Relaxed structures from a DFT study of the Frank partial of interstitial type in Ge (Fd-3m)

They can include metastable forms and reference structures, such as a clean host or a free molecule. Learned potentials proposed many of the starting structures, and made any amorphous part.

A clean dipole's atoms and cell (Ge312), relaxed in r2SCAN:
312
Lattice="20.9636 -21.2246 -0.1926 21.1022 21.2246 -0.4874 0 0 8.0304" pbc="T T T"
Ge 27.288 7.083 -0.463
Ge 27.304 9.582 -0.481
Ge 29.56 10.699 -0.548
Ge 24.882 13.495 -0.473
Ge 24.84 15.918 -0.468
Ge 29.482 -7.462 -0.386
Ge 31.851 -6.868 -0.402
Ge 22.562 2.866 -0.369
Ge 29.735 2.942 -0.403
Ge 24.941 3.682 -0.381
Ge 24.954 6.169 -0.418
Ge 22.57 10.205 -0.431
Ge 22.573 12.649 -0.444
Ge 24.673 -15.952 -0.257
Ge 24.703 -13.538 -0.282
Ge 27.081 -12.952 -0.323
Ge 27.098 -10.506 -0.341
Ge 22.423 -9.421 -0.293
Ge 22.447 -6.967 -0.305
Ge 24.826 -6.247 -0.331
Ge 31.875 -4.369 -0.348
Ge 24.868 -3.765 -0.325
Ge 27.255 -3.023 -0.329
Ge 22.509 0.388 -0.324
Ge 13.165 9.945 -0.28
Ge 22.289 -19.176 -0.209
Ge 22.361 -16.73 -0.238
Ge 27.233 -0.493 -0.217
Ge 10.733 -6.853 -0.093
Ge 10.75 -4.359 -0.07
Ge 8.363 4.05 -0.094
Ge 8.5 -8.059 -0.044
Ge 5.998 -4.404 0.002
Ge 29.595 0.3 -0.048
Ge 3.554 1.196 0.025
Ge 3.604 -1.215 0.065
Ge 8.05 1.663 0.129
Ge 5.852 -2.013 0.159
Ge 9.807 -0.073 0.349
Ge 33.39 1.413 1.037
Ge 35.778 1.186 1.136
Ge 35.849 -1.173 1.194
Ge 38.05 -2.035 1.289
Ge 11.957 0.763 1.283
Ge 35.396 4.989 1.328
Ge 35.423 -4.946 1.41
Ge 33.178 3.82 1.357
Ge 30.712 7.531 1.427
Ge 30.759 10.013 1.447
Ge 28.498 6.31 1.541
Ge 26.095 10.325 1.532
Ge 26.102 12.787 1.529
Ge 28.381 13.807 1.488
Ge 23.698 16.723 1.544
Ge 21.416 20.01 1.531
Ge 30.619 -10.904 1.581
Ge 32.991 -7.84 1.581
Ge 28.365 -6.483 1.635
Ge 16.59 -0.361 1.565
Ge 18.952 0.436 1.625
Ge 18.972 2.919 1.64
Ge 26.147 2.863 1.63
Ge 11.86 3.309 1.623
Ge 21.36 3.683 1.637
Ge 28.512 3.761 1.599
Ge 21.392 6.152 1.62
Ge 23.753 6.963 1.591
Ge 23.769 9.43 1.572
Ge 19.061 10.256 1.614
Ge 19.082 12.694 1.597
Ge 21.413 13.46 1.567
Ge 14.43 13.85 1.646
Ge 21.409 15.893 1.554
Ge 16.857 16.788 1.574
Ge 18.991 -19.171 1.749
Ge 28.216 -13.852 1.679
Ge 23.564 -12.696 1.728
Ge 23.585 -10.258 1.711
Ge 25.96 -9.6 1.674
Ge 25.984 -7.132 1.671
Ge 18.893 -6.964 1.734
Ge 21.255 -6.154 1.705
Ge 28.402 -3.969 1.664
Ge 14.135 -3.763 1.726
Ge 21.287 -3.685 1.688
Ge 30.787 -3.311 1.702
Ge 16.499 -2.865 1.695
Ge 23.674 -2.92 1.685
Ge 23.694 -0.437 1.7
Ge 14.245 3.967 1.661
Ge 14.282 6.482 1.69
Ge 16.663 7.13 1.654
Ge 9.655 7.839 1.744
Ge 16.686 9.598 1.651
Ge 12.027 10.903 1.744
Ge 21.231 -20.012 1.794
Ge 18.948 -16.725 1.781
Ge 21.238 -15.895 1.77
Ge 14.266 -13.809 1.836
Ge 21.234 -13.462 1.758
Ge 16.545 -12.789 1.796
Ge 16.551 -10.327 1.793
Ge 18.877 -9.431 1.753
Ge 14.148 -6.311 1.783
Ge 26.057 0.359 1.76
Ge 11.888 -10.015 1.878
Ge 11.934 -7.533 1.898
Ge 4.826 4.435 1.943
Ge 7.224 4.944 1.915
Ge 7.25 -4.991 1.997
Ge 9.468 -3.822 1.967
Ge 30.69 -0.765 2.042
Ge 4.597 2.034 2.035
Ge 2.553 -2.055 2.063
Ge 6.797 1.171 2.131
Ge 6.868 -1.188 2.189
Ge 9.257 -1.414 2.288
Ge 32.84 0.071 2.976
Ge 34.596 -1.665 3.196
Ge 36.795 2.011 3.165
Ge 39.092 -1.198 3.299
Ge 39.043 1.214 3.26
Ge 36.649 4.403 3.323
Ge 34.284 -4.052 3.419
Ge 13.051 -0.302 3.373
Ge 31.896 4.357 3.394
Ge 31.914 6.851 3.417
Ge 15.413 0.491 3.542
Ge 27.304 9.582 3.534
Ge 29.56 10.699 3.467
Ge 24.882 13.495 3.542
Ge 24.84 15.918 3.548
Ge 20.358 19.174 3.534
Ge 29.481 -9.947 3.605
Ge 29.482 -7.462 3.629
Ge 31.851 -6.868 3.613
Ge 20.138 -0.39 3.649
Ge 22.562 2.866 3.646
Ge 29.734 2.942 3.612
Ge 24.941 3.682 3.634
Ge 24.954 6.169 3.597
Ge 20.2 6.965 3.63
Ge 27.288 7.083 3.552
Ge 20.224 9.42 3.618
Ge 22.57 10.205 3.584
Ge 22.573 12.649 3.572
Ge 15.565 12.951 3.648
Ge 17.944 13.536 3.607
Ge 17.973 15.95 3.582
Ge 20.285 16.728 3.562
Ge 24.703 -13.538 3.733
Ge 27.081 -12.952 3.692
Ge 27.098 -10.506 3.675
Ge 22.423 -9.421 3.722
Ge 22.447 -6.967 3.71
Ge 17.692 -6.171 3.743
Ge 24.826 -6.246 3.684
Ge 31.875 -4.369 3.667
Ge 24.868 -3.765 3.69
Ge 17.705 -3.684 3.706
Ge 27.255 -3.023 3.686
Ge 12.912 -2.944 3.728
Ge 20.084 -2.868 3.694
Ge 22.509 0.388 3.691
Ge 15.391 3.021 3.654
Ge 17.778 3.763 3.65
Ge 10.772 4.368 3.673
Ge 17.821 6.245 3.656
Ge 10.796 6.866 3.727
Ge 13.164 7.46 3.711
Ge 13.165 9.945 3.735
Ge 15.549 10.504 3.666
Ge 22.289 -19.176 3.806
Ge 22.361 -16.73 3.778
Ge 24.673 -15.952 3.759
Ge 17.806 -15.92 3.792
Ge 17.765 -13.497 3.797
Ge 20.074 -12.651 3.768
Ge 20.077 -10.207 3.756
Ge 15.342 -9.584 3.806
Ge 15.358 -7.085 3.788
Ge 27.233 -0.492 3.798
Ge 13.045 -13.168 3.856
Ge 13.086 -10.701 3.873
Ge 10.733 -6.853 3.923
Ge 10.75 -4.359 3.945
Ge 8.363 4.05 3.921
Ge 8.5 -8.059 3.971
Ge 5.998 -4.404 4.017
Ge 29.595 0.3 3.967
Ge 3.554 1.196 4.041
Ge 3.604 -1.215 4.08
Ge 8.05 1.663 4.144
Ge 5.852 -2.013 4.175
Ge 9.807 -0.073 4.364
Ge 33.39 1.413 5.052
Ge 35.849 -1.173 5.209
Ge 35.778 1.186 5.151
Ge 38.05 -2.035 5.305
Ge 11.956 0.763 5.298
Ge 35.396 4.989 5.343
Ge 35.423 -4.946 5.425
Ge 33.178 3.82 5.372
Ge 30.712 7.531 5.442
Ge 30.758 10.013 5.462
Ge 26.095 10.325 5.547
Ge 26.102 12.787 5.544
Ge 28.381 13.807 5.503
Ge 21.416 20.01 5.546
Ge 30.619 -10.904 5.597
Ge 32.991 -7.84 5.596
Ge 28.365 -6.483 5.65
Ge 16.59 -0.361 5.58
Ge 18.952 0.436 5.64
Ge 26.147 2.863 5.645
Ge 11.86 3.309 5.638
Ge 28.512 3.761 5.614
Ge 21.392 6.152 5.635
Ge 28.498 6.31 5.557
Ge 23.753 6.963 5.606
Ge 23.769 9.43 5.587
Ge 19.061 10.256 5.629
Ge 19.082 12.694 5.612
Ge 21.413 13.46 5.582
Ge 21.409 15.893 5.57
Ge 23.698 16.723 5.559
Ge 16.857 16.788 5.589
Ge 28.216 -13.852 5.694
Ge 23.564 -12.696 5.743
Ge 23.585 -10.258 5.726
Ge 25.96 -9.6 5.689
Ge 25.984 -7.132 5.686
Ge 18.893 -6.964 5.749
Ge 21.255 -6.154 5.72
Ge 28.402 -3.969 5.679
Ge 14.135 -3.763 5.741
Ge 21.287 -3.685 5.703
Ge 30.787 -3.311 5.717
Ge 16.499 -2.865 5.71
Ge 23.674 -2.92 5.7
Ge 23.694 -0.437 5.715
Ge 18.972 2.919 5.655
Ge 21.36 3.683 5.652
Ge 14.245 3.967 5.676
Ge 14.282 6.482 5.706
Ge 16.663 7.13 5.67
Ge 16.686 9.598 5.666
Ge 14.43 13.85 5.661
Ge 21.231 -20.012 5.809
Ge 18.991 -19.171 5.764
Ge 18.948 -16.725 5.796
Ge 21.238 -15.895 5.786
Ge 21.234 -13.462 5.773
Ge 16.545 -12.789 5.811
Ge 16.551 -10.327 5.808
Ge 18.877 -9.431 5.768
Ge 14.148 -6.311 5.799
Ge 26.057 0.359 5.775
Ge 9.655 7.839 5.76
Ge 12.027 10.903 5.759
Ge 14.266 -13.809 5.851
Ge 11.888 -10.015 5.893
Ge 11.934 -7.533 5.913
Ge 7.224 4.944 5.93
Ge 7.25 -4.991 6.012
Ge 9.468 -3.822 5.982
Ge 4.826 4.435 5.959
Ge 2.553 -2.055 6.078
Ge 30.69 -0.765 6.057
Ge 6.797 1.171 6.146
Ge 4.597 2.034 6.05
Ge 6.868 -1.188 6.204
Ge 9.257 -1.414 6.303
Ge 32.84 0.071 6.991
Ge 34.596 -1.665 7.211
Ge 36.795 2.011 7.18
Ge 39.092 -1.198 7.314
Ge 39.043 1.214 7.275
Ge 36.649 4.403 7.338
Ge 34.284 -4.052 7.434
Ge 13.051 -0.302 7.388
Ge 31.896 4.357 7.41
Ge 31.914 6.851 7.432
Ge 20.358 19.174 7.549
Ge 29.481 -9.947 7.62
Ge 15.413 0.491 7.557
Ge 20.2 6.965 7.645
Ge 20.224 9.42 7.633
Ge 17.944 13.536 7.622
Ge 17.973 15.95 7.597
Ge 20.285 16.728 7.577
Ge 17.706 -3.684 7.721
Ge 12.912 -2.944 7.743
Ge 20.084 -2.868 7.709
Ge 20.138 -0.39 7.664
Ge 15.391 3.021 7.669
Ge 17.778 3.763 7.665
Ge 10.772 4.368 7.688
Ge 17.821 6.245 7.671
Ge 10.796 6.866 7.742
Ge 13.164 7.46 7.726
Ge 15.549 10.504 7.681
Ge 15.565 12.951 7.663
Ge 17.806 -15.92 7.808
Ge 17.765 -13.497 7.813
Ge 20.073 -12.651 7.783
Ge 20.077 -10.207 7.772
Ge 15.342 -9.584 7.821
Ge 15.358 -7.085 7.803
Ge 17.692 -6.171 7.759
Ge 13.045 -13.168 7.871
Ge 13.086 -10.701 7.888

A clean dipole's atoms and cell (Ge312), relaxed in r2SCAN:
312
Lattice="20.966 -21.225 -0.0045 21.0958 21.225 -0.0059 0 0 8.0304" pbc="T T T"
Ge 26.789 -12.951 0.005
Ge 26.805 -10.505 0.046
Ge 19.784 -10.206 0.002
Ge 22.13 -9.42 0.025
Ge 15.066 -7.084 0.026
Ge 26.992 7.085 0.021
Ge 19.927 9.421 0.023
Ge 22.273 10.207 -0.001
Ge 15.253 10.506 0.046
Ge 15.268 12.953 0.006
Ge 29.189 -9.945 0.094
Ge 29.189 -7.461 0.11
Ge 22.154 -6.966 0.068
Ge 31.557 -6.867 0.125
Ge 17.399 -6.169 0.055
Ge 24.533 -6.245 0.09
Ge 24.574 -3.763 0.133
Ge 17.412 -3.682 0.112
Ge 12.62 -2.942 0.11
Ge 19.791 -2.866 0.122
Ge 22.267 2.867 0.121
Ge 29.438 2.943 0.106
Ge 24.645 3.683 0.109
Ge 17.483 3.764 0.133
Ge 17.525 6.246 0.089
Ge 24.658 6.17 0.052
Ge 10.5 6.869 0.13
Ge 19.904 6.966 0.066
Ge 12.869 7.462 0.112
Ge 12.869 9.947 0.096
Ge 31.58 -4.368 0.172
Ge 26.961 -3.022 0.16
Ge 19.843 -0.388 0.193
Ge 22.214 0.389 0.192
Ge 15.096 3.023 0.162
Ge 10.478 4.37 0.177
Ge 26.938 -0.492 0.286
Ge 15.119 0.493 0.288
Ge 12.758 -0.301 0.469
Ge 29.299 0.301 0.465
Ge 8.963 -1.414 1.565
Ge 33.094 1.415 1.558
Ge 6.575 -1.188 1.67
Ge 35.553 -1.171 1.717
Ge 6.504 1.172 1.726
Ge 35.483 1.189 1.663
Ge 20.942 -20.011 1.817
Ge 2.26 -2.055 1.8
Ge 37.754 -2.034 1.806
Ge 4.304 2.034 1.815
Ge 39.798 2.056 1.792
Ge 21.116 20.012 1.815
Ge 18.657 -16.724 1.895
Ge 20.946 -15.894 1.915
Ge 13.974 -13.808 1.926
Ge 16.253 -12.788 1.949
Ge 11.642 -7.531 1.948
Ge 6.96 -4.989 1.893
Ge 35.128 -4.944 1.95
Ge 37.526 -4.434 1.926
Ge 9.177 -3.821 1.894
Ge 32.88 3.821 1.888
Ge 4.532 4.435 1.935
Ge 35.098 4.99 1.886
Ge 30.416 7.532 1.942
Ge 30.461 10.015 1.945
Ge 25.805 12.789 1.945
Ge 28.084 13.808 1.92
Ge 21.111 15.895 1.914
Ge 23.401 16.725 1.892
Ge 27.923 -13.852 2.012
Ge 20.942 -13.461 1.961
Ge 23.272 -12.695 1.985
Ge 16.259 -10.326 1.989
Ge 23.293 -10.257 2.029
Ge 11.597 -10.014 1.951
Ge 18.585 -9.43 2.013
Ge 13.856 -6.31 2.037
Ge 6.929 4.945 1.956
Ge 28.201 6.311 2.032
Ge 23.473 9.431 2.01
Ge 18.765 10.258 2.028
Ge 25.799 10.327 1.984
Ge 18.785 12.696 1.984
Ge 21.116 13.462 1.959
Ge 14.134 13.853 2.013
Ge 30.326 -10.903 2.106
Ge 25.668 -9.599 2.055
Ge 32.697 -7.839 2.116
Ge 25.69 -7.131 2.093
Ge 18.6 -6.963 2.058
Ge 28.072 -6.482 2.121
Ge 20.962 -6.152 2.079
Ge 13.842 -3.762 2.107
Ge 20.993 -3.684 2.125
Ge 16.206 -2.863 2.127
Ge 23.38 -2.919 2.144
Ge 18.677 2.92 2.144
Ge 25.851 2.864 2.124
Ge 21.064 3.684 2.124
Ge 28.215 3.763 2.102
Ge 21.096 6.153 2.078
Ge 13.986 6.484 2.123
Ge 23.457 6.964 2.055
Ge 16.367 7.132 2.094
Ge 9.361 7.84 2.122
Ge 16.39 9.6 2.055
Ge 11.731 10.904 2.108
Ge 28.108 -3.968 2.157
Ge 30.493 -3.311 2.217
Ge 23.399 -0.436 2.208
Ge 18.658 0.437 2.208
Ge 11.564 3.312 2.221
Ge 13.949 3.969 2.159
Ge 16.296 -0.359 2.267
Ge 25.761 0.36 2.264
Ge 30.396 -0.765 2.556
Ge 11.662 0.766 2.56
Ge 9.514 -0.071 3.503
Ge 32.544 0.072 3.496
Ge 5.558 -2.013 3.7
Ge 34.3 -1.663 3.72
Ge 7.758 1.664 3.729
Ge 36.5 2.014 3.693
Ge 21.999 -19.174 3.83
Ge 3.31 -1.215 3.797
Ge 38.796 -1.195 3.812
Ge 3.262 1.197 3.821
Ge 38.747 1.216 3.789
Ge 20.059 19.176 3.828
Ge 22.07 -16.729 3.918
Ge 24.382 -15.951 3.941
Ge 17.515 -15.919 3.909
Ge 8.208 -8.057 3.938
Ge 10.441 -6.851 3.946
Ge 5.707 -4.403 3.891
Ge 10.458 -4.358 3.927
Ge 31.599 4.359 3.922
Ge 36.351 4.404 3.884
Ge 31.616 6.853 3.94
Ge 33.849 8.058 3.932
Ge 24.585 13.497 3.948
Ge 24.543 15.92 3.905
Ge 17.676 15.952 3.941
Ge 19.988 16.73 3.917
Ge 17.473 -13.496 3.953
Ge 24.411 -13.537 3.989
Ge 26.789 -12.951 4.02
Ge 19.782 -12.65 3.973
Ge 12.794 -10.699 3.959
Ge 19.784 -10.206 4.017
Ge 15.05 -9.583 4
Ge 22.13 -9.42 4.04
Ge 15.066 -7.084 4.041
Ge 33.99 -4.049 3.955
Ge 8.068 4.05 3.961
Ge 26.992 7.085 4.036
Ge 19.927 9.421 4.039
Ge 27.007 9.584 3.994
Ge 22.273 10.207 4.014
Ge 29.263 10.7 3.954
Ge 22.276 12.651 3.971
Ge 15.268 12.953 4.021
Ge 17.647 13.538 3.989
Ge 26.805 -10.505 4.061
Ge 29.189 -9.945 4.109
Ge 29.189 -7.461 4.125
Ge 22.154 -6.966 4.083
Ge 31.557 -6.867 4.14
Ge 17.399 -6.169 4.07
Ge 24.533 -6.245 4.105
Ge 24.574 -3.763 4.148
Ge 17.412 -3.682 4.127
Ge 12.62 -2.942 4.125
Ge 19.791 -2.866 4.137
Ge 22.267 2.867 4.136
Ge 29.438 2.943 4.121
Ge 24.645 3.683 4.124
Ge 17.483 3.764 4.148
Ge 17.525 6.246 4.105
Ge 24.658 6.17 4.067
Ge 10.5 6.869 4.145
Ge 19.904 6.966 4.082
Ge 12.869 7.462 4.127
Ge 12.869 9.947 4.111
Ge 15.253 10.506 4.061
Ge 31.58 -4.368 4.187
Ge 26.961 -3.021 4.175
Ge 19.843 -0.388 4.208
Ge 22.214 0.389 4.208
Ge 15.096 3.023 4.177
Ge 10.478 4.37 4.192
Ge 26.938 -0.492 4.301
Ge 15.119 0.493 4.303
Ge 12.758 -0.301 4.484
Ge 29.299 0.302 4.48
Ge 8.964 -1.414 5.58
Ge 33.094 1.415 5.573
Ge 6.575 -1.188 5.685
Ge 35.553 -1.171 5.732
Ge 6.505 1.172 5.741
Ge 35.483 1.189 5.678
Ge 20.941 -20.011 5.832
Ge 2.26 -2.055 5.815
Ge 37.754 -2.034 5.821
Ge 4.304 2.035 5.83
Ge 39.798 2.056 5.807
Ge 21.116 20.012 5.83
Ge 18.657 -16.724 5.91
Ge 20.946 -15.894 5.93
Ge 13.974 -13.808 5.941
Ge 6.96 -4.989 5.909
Ge 37.526 -4.434 5.941
Ge 9.177 -3.82 5.91
Ge 32.88 3.822 5.904
Ge 4.532 4.435 5.95
Ge 35.098 4.99 5.901
Ge 28.084 13.808 5.935
Ge 21.111 15.895 5.929
Ge 23.4 16.725 5.907
Ge 27.923 -13.852 6.027
Ge 20.942 -13.461 5.976
Ge 16.253 -12.788 5.964
Ge 23.272 -12.695 6
Ge 16.259 -10.326 6.004
Ge 23.293 -10.257 6.044
Ge 11.597 -10.014 5.966
Ge 18.585 -9.43 6.028
Ge 11.642 -7.531 5.963
Ge 35.128 -4.944 5.965
Ge 6.929 4.945 5.972
Ge 28.201 6.311 6.047
Ge 30.416 7.532 5.958
Ge 23.473 9.431 6.025
Ge 30.461 10.015 5.96
Ge 18.765 10.258 6.043
Ge 25.799 10.327 5.999
Ge 18.785 12.696 5.999
Ge 25.805 12.789 5.96
Ge 21.116 13.462 5.974
Ge 14.134 13.853 6.028
Ge 30.326 -10.903 6.121
Ge 25.668 -9.599 6.071
Ge 32.697 -7.839 6.131
Ge 25.69 -7.131 6.109
Ge 18.6 -6.963 6.073
Ge 28.072 -6.482 6.136
Ge 13.856 -6.31 6.052
Ge 20.962 -6.152 6.094
Ge 13.842 -3.762 6.122
Ge 20.993 -3.684 6.14
Ge 16.206 -2.863 6.142
Ge 25.851 2.864 6.139
Ge 21.064 3.685 6.139
Ge 28.215 3.763 6.118
Ge 21.096 6.153 6.093
Ge 13.986 6.484 6.138
Ge 23.457 6.964 6.07
Ge 16.367 7.132 6.109
Ge 9.361 7.84 6.137
Ge 16.39 9.6 6.07
Ge 11.731 10.904 6.123
Ge 28.108 -3.968 6.172
Ge 30.493 -3.31 6.232
Ge 23.38 -2.919 6.16
Ge 23.399 -0.436 6.223
Ge 18.658 0.437 6.224
Ge 18.677 2.92 6.159
Ge 11.564 3.312 6.236
Ge 13.949 3.969 6.174
Ge 16.296 -0.359 6.282
Ge 25.761 0.36 6.28
Ge 30.396 -0.764 6.571
Ge 11.662 0.766 6.576
Ge 9.514 -0.071 7.518
Ge 32.544 0.072 7.511
Ge 5.558 -2.013 7.715
Ge 34.3 -1.663 7.736
Ge 7.758 1.664 7.745
Ge 36.5 2.014 7.708
Ge 21.999 -19.174 7.845
Ge 3.31 -1.215 7.812
Ge 38.796 -1.196 7.827
Ge 3.262 1.197 7.836
Ge 38.747 1.216 7.804
Ge 20.059 19.176 7.843
Ge 22.07 -16.729 7.933
Ge 17.515 -15.919 7.924
Ge 5.707 -4.403 7.906
Ge 10.458 -4.358 7.942
Ge 31.599 4.359 7.937
Ge 36.351 4.404 7.899
Ge 33.849 8.059 7.947
Ge 24.543 15.92 7.92
Ge 19.988 16.73 7.932
Ge 24.382 -15.951 7.956
Ge 17.473 -13.496 7.968
Ge 24.411 -13.537 8.005
Ge 19.782 -12.65 7.988
Ge 12.794 -10.699 7.974
Ge 15.05 -9.583 8.015
Ge 8.208 -8.058 7.954
Ge 10.441 -6.852 7.961
Ge 33.99 -4.049 7.97
Ge 8.068 4.05 7.977
Ge 31.616 6.853 7.955
Ge 27.007 9.584 8.009
Ge 29.263 10.7 7.969
Ge 22.276 12.651 7.986
Ge 17.647 13.538 8.004
Ge 24.585 13.497 7.963
Ge 17.676 15.952 7.956

The stacking fault alone (Ge14), relaxed in r2SCAN:
{"group": "P-3m1", "cell": {"a": 4.015, "c": 22.985}, "sites": [["Ge", "2c", 0, 0, 0.0534], ["Ge", "2c", 0, 0, 0.2328], ["Ge", "2c", 0, 0, 0.3396], ["Ge", "2d", "1/3", "2/3", 0.3752], ["Ge", "2d", "1/3", "2/3", 0.4822], ["Ge", "2d", "1/3", "2/3", 0.8031], ["Ge", "2d", "1/3", "2/3", 0.9109]]}
